Relaxed crystal structures

BaMg2(PO4)2 (P-3), relaxed in r2SCAN:
{"group": "P-3", "cell": {"a": 5.338, "c": 8.069}, "sites": [["Ba", "1a", 0, 0, 0], ["Mg", "2d", "1/3", "2/3", 0.3099], ["P", "2d", "1/3", "2/3", 0.7309], ["O", "2d", "1/3", "2/3", 0.5435], ["O", "6g", 0.0337, 0.438, 0.7984]]}

Ba2SrV2O8 (R-3m), relaxed in r2SCAN:
{"group": "R-3m", "cell": {"a": 5.741, "c": 21.056}, "sites": [["Sr", "3a", 0, 0, 0], ["Ba", "6c", 0, 0, 0.2034], ["V", "6c", 0, 0, 0.4037], ["O", "6c", 0, 0, 0.3237], ["O", "18h", 0.163, 0.837, 0.5694]]}
